Relaxed structures from a DFT study of Al on Zn's site at the intrinsic stacking fault on (111) in ZnTe (F-43m)

They can include metastable forms and reference structures, such as a clean host or a free molecule. Learned potentials proposed many of the starting structures, and made any amorphous part.

A guest at one site (AlTe96Zn95, charge +1), relaxed in r2SCAN:
192
Lattice="12.9704 -7.4884 0 0 14.9769 0 0 0 28.2747" pbc="T T T"
Te 6.485 -3.744 2.628
Te 10.807 -3.743 2.626
Te 0 0 2.626
Te 4.324 0 2.626
Te 8.647 0 2.628
Te 2.162 3.744 2.626
Te 6.487 3.745 2.626
Te 10.808 3.744 2.628
Te 0 7.488 2.628
Te 4.323 7.489 2.628
Te 8.647 7.488 2.628
Te 2.162 11.231 2.626
Zn 8.647 -4.993 3.504
Zn 12.969 -4.991 3.498
Zn 6.485 -1.248 3.503
Zn 10.809 -1.248 3.504
Zn 4.325 2.497 3.498
Zn 8.647 2.496 3.504
Zn 2.162 6.24 3.503
Zn 6.485 6.24 3.504
Zn 10.809 6.24 3.502
Zn 0 9.985 3.504
Zn 4.324 9.985 3.504
Zn 2.162 13.727 3.498
Te 8.647 -4.993 6.158
Te 12.967 -4.99 6.152
Te 6.486 -1.249 6.156
Te 10.809 -1.248 6.158
Te 4.327 2.498 6.152
Te 8.647 2.495 6.158
Te 2.162 6.241 6.156
Te 6.484 6.241 6.158
Te 10.808 6.24 6.156
Te -0.001 9.985 6.158
Te 4.324 9.985 6.158
Te 2.162 13.725 6.152
Zn 4.325 -2.495 7.028
Zn 8.648 -2.497 7.03
Zn 2.162 1.248 6.998
Zn 6.486 1.246 7.028
Zn 10.809 1.248 7.032
Zn 0.002 4.994 7.028
Zn 4.322 4.994 7.028
Zn 8.646 4.992 7.029
Zn 12.968 4.993 7.028
Zn 2.162 8.738 7.029
Zn 6.485 8.737 7.032
Zn 10.808 8.734 7.028
Te 10.806 -6.24 9.688
Te 8.646 -2.496 9.684
Te 12.969 -2.495 9.688
Te 2.162 1.248 9.664
Te 6.487 1.248 9.688
Te 10.809 1.248 9.688
Te 4.325 4.994 9.688
Te 8.648 4.993 9.684
Te 2.162 8.736 9.684
Te 6.485 8.737 9.688
Te -0.001 12.478 9.688
Te 4.324 12.479 9.688
Zn 0.005 0.003 10.522
Zn 4.318 0.003 10.523
Zn 2.162 3.738 10.524
Zn 6.489 -3.746 10.569
Zn 10.806 -3.743 10.562
Zn 8.65 -0.003 10.569
Zn 6.488 3.746 10.561
Zn 10.805 3.743 10.569
Zn 0.001 7.492 10.569
Zn 4.323 7.493 10.569
Zn 8.644 7.486 10.569
Zn 2.162 11.229 10.561
Te 6.479 -3.739 13.232
Te 10.795 -3.737 13.226
Te 0.001 0.001 13.234
Te 4.322 0.001 13.234
Te 8.639 0.002 13.232
Te 2.162 3.742 13.235
Te 10.814 3.75 13.232
Te 6.498 3.752 13.226
Te 0.002 7.48 13.232
Te 4.321 7.48 13.232
Te 8.655 7.491 13.232
Te 2.161 11.217 13.226
Zn 8.635 -2.489 14.14
Al 2.161 1.248 14.122
Zn 10.808 1.248 14.132
Zn 8.659 4.999 14.14
Zn 2.161 8.723 14.14
Zn 6.485 8.736 14.132
Zn 10.777 -6.206 14.153
Zn 12.924 -2.486 14.153
Zn 6.517 1.282 14.153
Zn 4.369 5.003 14.153
Zn 0.013 12.435 14.153
Zn 4.309 12.435 14.153
Te 10.798 -6.234 16.791
Te 8.645 -2.495 16.787
Te 12.96 -2.491 16.791
Te 2.162 1.248 16.774
Te 10.809 1.248 16.781
Te 6.495 1.255 16.791
Te 4.334 4.998 16.791
Te 8.648 4.993 16.787
Te 2.162 8.735 16.787
Te 6.485 8.737 16.781
Te 0 12.469 16.791
Te 4.323 12.469 16.791
Zn 10.8 -3.739 17.693
Zn 4.366 -0.024 17.677
Zn 8.658 -0.004 17.685
Zn 12.969 0.012 17.685
Zn 6.494 3.749 17.693
Zn 10.8 3.737 17.685
Zn 2.162 3.794 17.677
Zn 4.326 7.5 17.685
Zn 8.636 7.484 17.685
Zn 12.929 7.464 17.676
Zn 2.162 11.223 17.693
Zn 6.495 11.225 17.685
Te 10.805 -3.742 20.325
Te 0.006 0.003 20.308
Te 4.318 0.003 20.308
Te 8.647 0.002 20.32
Te 12.969 -0.001 20.32
Te 2.162 3.738 20.308
Te 6.489 3.746 20.325
Te 10.811 3.743 20.32
Te 4.325 7.487 20.32
Te 8.647 7.49 20.32
Te 2.162 11.228 20.325
Te 6.483 11.232 20.32
Zn 12.966 -4.99 21.204
Zn 6.485 -1.248 21.201
Zn 10.807 -1.245 21.211
Zn 4.328 2.499 21.204
Zn 8.651 2.496 21.211
Zn 12.969 2.493 21.21
Zn 2.162 6.24 21.201
Zn 6.487 6.243 21.21
Zn 10.809 6.241 21.2
Zn 4.325 9.982 21.211
Zn 8.644 9.985 21.21
Zn 2.162 13.724 21.204
Te 8.646 -4.992 23.849
Te 2.162 -1.247 23.843
Te 6.482 -1.246 23.842
Te 10.808 -1.247 23.849
Te 0.001 2.496 23.843
Te 4.323 2.496 23.843
Te 8.648 2.497 23.849
Te 2.162 6.237 23.842
Te 6.486 6.241 23.849
Te 10.812 6.242 23.841
Te 0 9.983 23.849
Te 4.324 9.983 23.849
Zn 10.809 -6.24 24.729
Zn 4.323 -2.496 24.729
Zn 8.644 -2.494 24.729
Zn 2.162 1.248 24.729
Zn 6.485 1.249 24.729
Zn 10.809 1.248 24.734
Zn 0 4.992 24.729
Zn 4.324 4.992 24.729
Zn 8.65 4.994 24.729
Zn 2.162 8.733 24.729
Zn 6.485 8.737 24.734
Zn 0.001 12.481 24.729
Te 10.809 -6.24 27.373
Te 4.323 -2.496 27.373
Te 8.645 -2.495 27.373
Te 2.162 1.248 27.372
Te 6.485 1.248 27.373
Te 10.809 1.248 27.377
Te 0 4.992 27.373
Te 4.324 4.992 27.373
Te 8.649 4.993 27.373
Te 2.162 8.734 27.373
Te 6.485 8.737 27.377
Te 0 12.481 27.373
Zn 6.485 -3.744 28.254
Zn 10.808 -3.743 28.251
Zn 0 0 28.252
Zn 4.324 0 28.252
Zn 8.646 0 28.254
Zn 2.162 3.744 28.252
Zn 6.487 3.745 28.251
Zn 10.809 3.745 28.254
Zn 0 7.488 28.254
Zn 4.324 7.488 28.254
Zn 8.648 7.489 28.254
Zn 2.162 11.231 28.251

A guest at one site (AlTe96Zn95, charge +1), relaxed in r2SCAN:
192
Lattice="12.9704 -7.4884 0 0 14.9769 0 0 0 28.2747" pbc="T T T"
Te 6.49 -3.747 2.628
Te 10.808 -3.742 2.626
Te 0 0 2.624
Te 4.326 0 2.626
Te 8.647 0 2.624
Te 2.163 3.747 2.626
Te 6.481 3.742 2.629
Te 10.807 3.742 2.626
Te 0 7.493 2.628
Te 4.324 7.488 2.624
Te 8.644 7.488 2.626
Te 2.164 11.23 2.626
Zn 8.651 -4.995 3.504
Zn 6.488 -1.25 3.499
Zn 2.164 -1.249 3.486
Zn 10.809 -1.245 3.499
Zn 0 2.498 3.486
Zn 4.32 2.494 3.504
Zn 8.644 2.495 3.499
Zn 2.162 6.244 3.499
Zn 6.483 6.238 3.499
Zn 10.807 6.239 3.486
Zn 0 9.989 3.503
Zn 4.327 9.983 3.499
Te 2.173 -1.254 6.148
Te 0 2.508 6.148
Te 10.799 6.234 6.148
Te 8.652 -4.995 6.165
Te 6.492 -1.251 6.154
Te 10.809 -1.241 6.154
Te 4.319 2.493 6.165
Te 8.641 2.492 6.154
Te 2.163 6.247 6.154
Te 6.479 6.237 6.154
Te 0 9.99 6.165
Te 4.329 9.981 6.154
Zn 10.822 -6.248 6.99
Zn 4.338 -2.504 7.027
Zn 8.654 -2.494 7.035
Zn 2.149 1.241 6.989
Zn 6.484 1.241 7.035
Zn 10.804 1.253 7.035
Zn 0.001 5.008 7.027
Zn 4.317 4.994 7.035
Zn 8.633 4.984 7.027
Zn 2.167 8.741 7.035
Zn 6.487 8.729 7.035
Zn 0.001 12.495 6.988
Te 10.81 -6.242 9.691
Te 4.337 -2.504 9.681
Te 8.654 -2.501 9.688
Te 2.16 1.247 9.691
Te 6.478 1.245 9.688
Te 10.81 1.256 9.688
Te 0 5.008 9.68
Te 4.317 4.988 9.688
Te 8.634 4.984 9.68
Te 2.161 8.745 9.688
Te 6.493 8.733 9.687
Te 0 12.483 9.69
Zn 6.498 -3.751 10.59
Zn 10.823 -3.7 10.604
Al 0 0 10.581
Zn 4.355 -0.035 10.604
Zn 8.647 0 10.585
Zn 6.473 3.737 10.59
Zn 10.764 3.733 10.605
Zn 2.148 3.789 10.605
Zn 0 7.503 10.59
Zn 4.324 7.488 10.585
Zn 8.614 7.454 10.605
Zn 2.206 11.223 10.604
Te 6.487 -3.745 13.238
Te 10.809 -3.732 13.244
Te 0.001 0 13.233
Te 4.334 -0.006 13.244
Te 8.647 0 13.236
Te 6.484 3.743 13.238
Te 10.798 3.738 13.244
Te 2.162 3.756 13.244
Te 0 7.49 13.238
Te 4.324 7.488 13.236
Te 8.637 7.482 13.244
Te 2.173 11.226 13.243
Zn 10.766 -6.216 14.135
Zn 8.637 -2.489 14.144
Zn 10.808 1.236 14.144
Zn 2.206 1.274 14.137
Zn 6.496 1.253 14.144
Zn 4.334 4.999 14.144
Zn 2.163 8.724 14.144
Zn 6.474 8.741 14.144
Zn 0 12.429 14.136
Zn 4.332 -2.501 14.151
Zn 0 5.002 14.151
Zn 8.638 4.987 14.151
Te 10.812 -6.242 16.775
Te 4.326 -2.497 16.791
Te 8.647 -2.496 16.787
Te 2.159 1.246 16.776
Te 6.486 1.248 16.787
Te 10.809 1.247 16.787
Te 0 4.994 16.791
Te 4.324 4.993 16.787
Te 8.645 4.991 16.791
Te 2.162 8.736 16.787
Te 6.485 8.737 16.787
Te 0 12.484 16.776
Zn 6.488 -3.746 17.681
Zn 10.809 -3.743 17.676
Zn 0 0 17.677
Zn 4.326 -0.001 17.676
Zn 8.647 0 17.681
Zn 2.163 3.746 17.676
Zn 6.483 3.743 17.682
Zn 10.808 3.743 17.676
Zn 0.001 7.491 17.682
Zn 4.324 7.488 17.681
Zn 8.646 7.488 17.675
Zn 2.163 11.231 17.676
Te 6.485 -3.744 20.319
Te 10.809 -3.746 20.314
Te 0 0 20.313
Te 4.322 0.001 20.314
Te 8.647 0 20.318
Te 2.163 3.742 20.314
Te 6.486 3.744 20.319
Te 10.811 3.745 20.314
Te 0 7.488 20.319
Te 4.324 7.488 20.318
Te 8.649 7.49 20.314
Te 2.16 11.233 20.314
Zn 8.647 -4.992 21.201
Zn 2.163 -1.249 21.199
Zn 6.485 -1.247 21.199
Zn 10.809 -1.25 21.199
Zn 0.001 2.497 21.199
Zn 4.324 2.496 21.201
Zn 8.649 2.497 21.199
Zn 2.162 6.239 21.199
Zn 6.487 6.241 21.199
Zn 10.809 6.24 21.199
Zn 0 9.984 21.201
Zn 4.323 9.985 21.199
Te 8.647 -4.992 23.844
Te 2.162 -1.248 23.843
Te 6.485 -1.248 23.844
Te 10.809 -1.249 23.843
Te 0 2.496 23.843
Te 4.324 2.496 23.844
Te 8.648 2.497 23.844
Te 2.162 6.239 23.844
Te 6.487 6.241 23.844
Te 10.809 6.24 23.843
Te 0 9.985 23.844
Te 4.323 9.985 23.843
Zn 10.809 -6.24 24.723
Zn 4.324 -2.496 24.724
Zn 8.647 -2.496 24.722
Zn 2.162 1.248 24.723
Zn 6.486 1.249 24.723
Zn 10.809 1.247 24.723
Zn 0 4.992 24.724
Zn 4.325 4.992 24.723
Zn 8.647 4.992 24.725
Zn 2.162 8.736 24.723
Zn 6.485 8.737 24.723
Zn 0 12.481 24.723
Te 10.809 -6.24 27.372
Te 4.325 -2.497 27.373
Te 8.647 -2.496 27.371
Te 2.162 1.248 27.372
Te 6.486 1.248 27.371
Te 10.809 1.248 27.371
Te 0 4.993 27.374
Te 4.324 4.992 27.371
Te 8.646 4.992 27.374
Te 2.162 8.736 27.371
Te 6.485 8.737 27.371
Te 0 12.48 27.372
Zn 6.487 -3.745 28.249
Zn 10.808 -3.744 28.247
Zn 0 0 28.244
Zn 4.325 0 28.247
Zn 8.647 0 28.246
Zn 2.163 3.745 28.247
Zn 6.484 3.743 28.25
Zn 10.809 3.743 28.247
Zn 0 7.49 28.249
Zn 4.324 7.488 28.246
Zn 8.647 7.489 28.247
Zn 2.162 11.232 28.247

A guest at one site (AlTe96Zn95, charge +1), relaxed in r2SCAN:
192
Lattice="12.9704 -7.4884 0 0 14.9769 0 0 0 28.2747" pbc="T T T"
Te 6.484 -3.743 2.628
Te 10.809 -3.745 2.628
Te 0 0 2.629
Te 4.324 0 2.629
Te 8.647 0 2.632
Te 2.162 3.744 2.629
Te 6.487 3.745 2.629
Te 10.809 3.744 2.629
Te 0 7.486 2.628
Te 4.324 7.488 2.632
Te 8.647 7.488 2.628
Te 2.162 11.233 2.629
Zn 8.646 -4.992 3.507
Zn 2.162 -1.248 3.508
Zn 6.485 -1.248 3.51
Zn 10.809 -1.249 3.51
Zn 0 2.496 3.508
Zn 4.325 2.497 3.507
Zn 8.648 2.496 3.51
Zn 2.162 6.24 3.51
Zn 6.486 6.24 3.51
Zn 10.809 6.24 3.508
Zn 0 9.983 3.507
Zn 4.323 9.985 3.51
Te 8.646 -4.991 6.155
Te 2.162 -1.249 6.157
Te 6.485 -1.248 6.158
Te 10.809 -1.248 6.159
Te 0 2.496 6.157
Te 4.325 2.497 6.156
Te 8.647 2.496 6.159
Te 2.162 6.24 6.159
Te 6.486 6.24 6.159
Te 10.808 6.24 6.157
Te 0 9.982 6.156
Te 4.324 9.985 6.158
Zn 10.807 -6.24 7.027
Zn 4.324 -2.496 7.034
Zn 8.648 -2.496 7.034
Zn 2.164 1.249 7.028
Zn 6.486 1.247 7.034
Zn 10.809 1.248 7.034
Zn 0 4.992 7.034
Zn 4.324 4.992 7.034
Zn 8.647 4.992 7.034
Zn 2.163 8.737 7.034
Zn 6.486 8.736 7.034
Zn 0 12.479 7.027
Te 10.805 -6.239 9.681
Te 4.324 -2.497 9.687
Te 8.648 -2.496 9.687
Te 2.165 1.25 9.681
Te 6.485 1.247 9.687
Te 10.809 1.248 9.687
Te 0 4.993 9.688
Te 4.323 4.992 9.687
Te 8.647 4.992 9.688
Te 2.163 8.737 9.687
Te 6.486 8.736 9.687
Te 0 12.477 9.681
Zn 0 0 10.532
Zn 6.487 -3.745 10.564
Zn 10.809 -3.744 10.563
Zn 4.324 -0.001 10.563
Zn 8.647 0 10.567
Zn 2.162 3.744 10.564
Zn 6.484 3.743 10.564
Zn 10.809 3.744 10.563
Zn 0 7.49 10.564
Zn 4.324 7.488 10.567
Zn 8.647 7.488 10.563
Zn 2.163 11.232 10.563
Te 6.486 -3.745 13.229
Te 10.808 -3.743 13.233
Te 0 0 13.209
Te 4.326 -0.001 13.233
Te 8.647 0 13.232
Te 2.163 3.746 13.234
Te 6.485 3.744 13.229
Te 10.808 3.743 13.233
Te 0 7.489 13.229
Te 4.324 7.488 13.232
Te 8.646 7.488 13.233
Te 2.163 11.231 13.233
Zn 10.814 -6.244 14.074
Zn 4.327 -2.498 14.111
Zn 8.643 -2.495 14.118
Zn 2.156 1.245 14.073
Zn 10.809 1.244 14.118
Zn 6.488 1.25 14.118
Zn 0 4.995 14.111
Zn 4.327 4.994 14.118
Zn 8.644 4.991 14.111
Zn 2.161 8.732 14.118
Zn 6.482 8.739 14.118
Zn 0 12.486 14.073
Te 10.81 -6.241 16.782
Te 4.337 -2.504 16.774
Te 8.653 -2.501 16.779
Te 2.161 1.247 16.782
Te 6.478 1.245 16.779
Te 10.811 1.256 16.779
Te 0 5.008 16.774
Te 4.318 4.987 16.779
Te 8.634 4.984 16.774
Te 2.161 8.744 16.779
Te 6.493 8.734 16.779
Te 0 12.482 16.782
Zn 6.498 -3.751 17.681
Zn 10.823 -3.699 17.695
Al 0.001 0 17.666
Zn 4.357 -0.035 17.695
Zn 8.648 0 17.674
Zn 6.473 3.737 17.682
Zn 10.763 3.734 17.695
Zn 2.148 3.789 17.695
Zn 0.001 7.503 17.682
Zn 4.324 7.488 17.674
Zn 8.615 7.454 17.695
Zn 2.208 11.222 17.695
Te 6.484 -3.744 20.319
Te 10.8 -3.738 20.324
Te 0 0 20.31
Te 4.334 0.005 20.324
Te 8.647 0 20.315
Te 6.487 3.745 20.319
Te 10.809 3.733 20.324
Te 2.172 3.75 20.324
Te 0 7.487 20.319
Te 4.324 7.488 20.315
Te 8.638 7.493 20.324
Te 2.163 11.222 20.324
Zn 8.638 -4.987 21.218
Zn 2.204 -1.272 21.207
Zn 6.497 -1.253 21.214
Zn 10.807 -1.236 21.214
Zn 0.001 2.546 21.208
Zn 4.334 2.501 21.218
Zn 8.638 2.489 21.215
Zn 6.475 6.236 21.214
Zn 10.765 6.215 21.208
Zn 2.164 6.252 21.215
Zn 0.001 9.973 21.218
Zn 4.333 9.977 21.214
Te 2.156 -1.245 23.839
Te 0 2.489 23.84
Te 10.815 6.244 23.84
Te 8.644 -4.991 23.852
Te 6.485 -1.247 23.85
Te 10.808 -1.249 23.85
Te 4.327 2.498 23.853
Te 8.649 2.495 23.851
Te 2.163 6.239 23.851
Te 6.486 6.242 23.85
Te 0 9.981 23.853
Te 4.323 9.984 23.85
Zn 10.804 -6.238 24.735
Zn 4.323 -2.496 24.731
Zn 8.646 -2.494 24.74
Zn 6.488 1.248 24.74
Zn 10.808 1.246 24.74
Zn 2.167 1.25 24.735
Zn 0.001 4.992 24.732
Zn 4.325 4.994 24.74
Zn 8.648 4.992 24.732
Zn 2.163 8.734 24.74
Zn 6.483 8.737 24.74
Zn 0.001 12.476 24.735
Te 10.81 -6.241 27.374
Te 4.321 -2.495 27.372
Te 8.647 -2.496 27.379
Te 2.161 1.248 27.374
Te 6.486 1.248 27.379
Te 10.809 1.247 27.379
Te 0 4.989 27.372
Te 4.325 4.993 27.379
Te 8.65 4.994 27.372
Te 2.162 8.735 27.379
Te 6.485 8.737 27.379
Te 0 12.481 27.374
Zn 6.483 -3.743 28.258
Zn 10.809 -3.744 28.259
Zn 0 0 28.259
Zn 4.324 0 28.259
Zn 8.647 0 28.263
Zn 2.163 3.744 28.259
Zn 6.488 3.745 28.259
Zn 10.809 3.744 28.259
Zn 0.001 7.485 28.259
Zn 4.324 7.488 28.263
Zn 8.647 7.489 28.259
Zn 2.162 11.232 28.259

A guest at one site (AlTe96Zn95, charge +1), relaxed in r2SCAN:
192
Lattice="12.9704 -7.4884 0 0 14.9769 0 0 0 28.2747" pbc="T T T"
Zn 6.495 -3.751 0
Zn 10.799 -3.739 0.003
Zn 8.658 -0.005 0
Zn 6.495 3.749 0.003
Zn 10.8 3.737 0
Zn -0.001 7.5 0
Zn 4.326 7.5 0
Zn 8.636 7.484 0
Zn 2.162 11.222 0.003
Te 6.485 -3.745 2.636
Te 10.806 -3.743 2.638
Te 0.006 0.003 2.626
Te 4.318 0.003 2.626
Te 8.647 0.001 2.636
Te 2.162 3.738 2.627
Te 6.488 3.746 2.638
Te 10.81 3.743 2.636
Te -0.001 7.487 2.636
Te 4.325 7.488 2.636
Te 8.648 7.49 2.636
Te 2.162 11.229 2.638
Zn 8.645 -4.992 3.525
Zn 12.966 -4.99 3.521
Zn 6.486 -1.248 3.518
Zn 10.808 -1.246 3.525
Zn 4.329 2.499 3.521
Zn 8.65 2.496 3.525
Zn 2.162 6.24 3.518
Zn 6.487 6.242 3.525
Zn 10.809 6.24 3.518
Zn -0.001 9.982 3.525
Zn 4.325 9.983 3.525
Zn 2.162 13.724 3.521
Te 8.647 -4.992 6.164
Te 2.162 -1.247 6.16
Te 6.483 -1.247 6.158
Te 10.808 -1.248 6.164
Te 0.001 2.496 6.16
Te 4.323 2.496 6.16
Te 8.648 2.496 6.164
Te 2.162 6.237 6.158
Te 6.486 6.241 6.164
Te 10.812 6.242 6.158
Te 0.001 9.984 6.164
Te 4.324 9.984 6.164
Zn 10.809 -6.24 7.045
Zn 4.324 -2.496 7.045
Zn 8.645 -2.495 7.044
Zn 2.162 1.248 7.045
Zn 6.486 1.248 7.045
Zn 10.809 1.248 7.048
Zn 0 4.992 7.045
Zn 4.324 4.992 7.045
Zn 8.65 4.994 7.044
Zn 2.162 8.734 7.044
Zn 6.486 8.736 7.048
Zn 0.001 12.48 7.045
Te 10.809 -6.241 9.688
Te 4.324 -2.496 9.689
Te 8.646 -2.496 9.688
Te 2.162 1.248 9.689
Te 6.485 1.248 9.688
Te 10.809 1.248 9.691
Te 0.001 4.992 9.688
Te 4.324 4.992 9.688
Te 8.648 4.993 9.688
Te 2.162 8.735 9.688
Te 6.486 8.736 9.691
Te 0.001 12.481 9.688
Zn 6.486 -3.744 10.574
Zn 10.809 -3.744 10.572
Zn 0 0 10.573
Zn 4.324 0 10.574
Zn 8.647 0 10.574
Zn 2.162 3.744 10.573
Zn 6.486 3.745 10.572
Zn 10.809 3.745 10.574
Zn 0.001 7.488 10.574
Zn 4.324 7.488 10.574
Zn 8.648 7.488 10.574
Zn 2.162 11.232 10.572
Te 6.486 -3.744 13.232
Te 10.809 -3.744 13.23
Te 0 0 13.231
Te 4.324 0 13.232
Te 8.647 -0.001 13.232
Te 2.162 3.745 13.231
Te 6.485 3.744 13.23
Te 10.808 3.745 13.232
Te 0.001 7.489 13.232
Te 4.323 7.489 13.232
Te 8.647 7.487 13.232
Te 2.162 11.233 13.23
Zn 10.808 -6.24 14.115
Zn 4.323 -2.497 14.116
Zn 8.648 -2.497 14.118
Zn 2.162 1.248 14.113
Zn 6.486 1.248 14.116
Zn 10.809 1.248 14.115
Zn -0.001 4.992 14.115
Zn 4.324 4.992 14.116
Zn 8.646 4.991 14.118
Zn 2.162 8.738 14.118
Zn 6.485 8.736 14.115
Zn 0 12.48 14.116
Te 4.325 -2.498 16.777
Te 8.652 -2.499 16.78
Te 2.162 1.248 16.776
Te 6.488 1.248 16.777
Te 10.809 1.248 16.775
Te 0 4.995 16.777
Te 4.325 4.995 16.777
Te 8.643 4.99 16.78
Te 2.162 8.741 16.78
Te 6.486 8.737 16.775
Te 10.806 8.736 16.777
Te -0.001 12.479 16.777
Zn 4.326 -0.001 17.642
Zn 2.162 3.746 17.642
Zn 12.969 7.487 17.642
Zn 6.489 -3.746 17.654
Zn 10.813 -3.747 17.659
Zn 8.65 -0.002 17.654
Zn 6.481 3.742 17.659
Zn 10.806 3.743 17.654
Zn 0.001 7.492 17.654
Zn 4.324 7.492 17.654
Zn 8.644 7.486 17.654
Zn 2.162 11.238 17.659
Te 6.491 -3.748 20.308
Te 10.814 -3.747 20.319
Te 4.334 -0.006 20.302
Te 8.653 -0.003 20.308
Te 6.481 3.741 20.319
Te 10.803 3.74 20.308
Te 2.162 3.756 20.302
Te 0 7.495 20.308
Te 4.324 7.495 20.308
Te 8.641 7.485 20.308
Te 12.96 7.482 20.302
Te 2.162 11.238 20.319
Zn 2.162 -1.233 21.144
Zn 0.013 2.489 21.142
Zn 4.311 2.489 21.144
Zn 6.5 -1.256 21.181
Zn 10.816 -1.246 21.188
Zn 8.645 2.489 21.188
Zn 12.966 2.501 21.188
Zn 6.478 6.242 21.188
Zn 10.795 6.232 21.181
Zn 2.162 6.257 21.181
Zn 4.329 9.99 21.188
Zn 8.649 9.977 21.188
Te 8.655 -4.996 23.841
Te 6.499 -1.256 23.836
Te 10.816 -1.253 23.841
Te 2.162 -1.247 23.845
Te 0.002 2.495 23.844
Te 4.322 2.496 23.845
Te 8.64 2.492 23.841
Te 6.479 6.236 23.841
Te 10.795 6.232 23.835
Te 2.162 6.256 23.835
Te 0.001 9.993 23.841
Te 4.324 9.993 23.841
Zn 8.661 -2.504 24.738
Al 2.162 1.248 24.73
Zn 10.809 1.248 24.734
Zn 8.634 4.984 24.739
Zn 6.486 8.737 24.734
Zn 2.162 8.752 24.739
Zn 4.369 -2.507 24.753
Zn 6.517 1.214 24.753
Zn 0.014 5.036 24.753
Zn 4.31 5.038 24.754
Zn 12.924 4.981 24.754
Zn 10.777 8.702 24.753
Te 10.799 -6.236 27.384
Te 8.646 -2.496 27.378
Te 12.962 -2.49 27.384
Te 2.162 1.248 27.374
Te 10.809 1.248 27.375
Te 6.495 1.252 27.384
Te 4.333 4.998 27.384
Te 8.649 4.993 27.378
Te 2.162 8.735 27.378
Te 6.486 8.737 27.375
Te 0 12.47 27.384
Te 4.325 12.47 27.384
Zn 4.368 -0.025 28.269
Zn 2.162 3.795 28.269
Zn 12.927 7.463 28.269
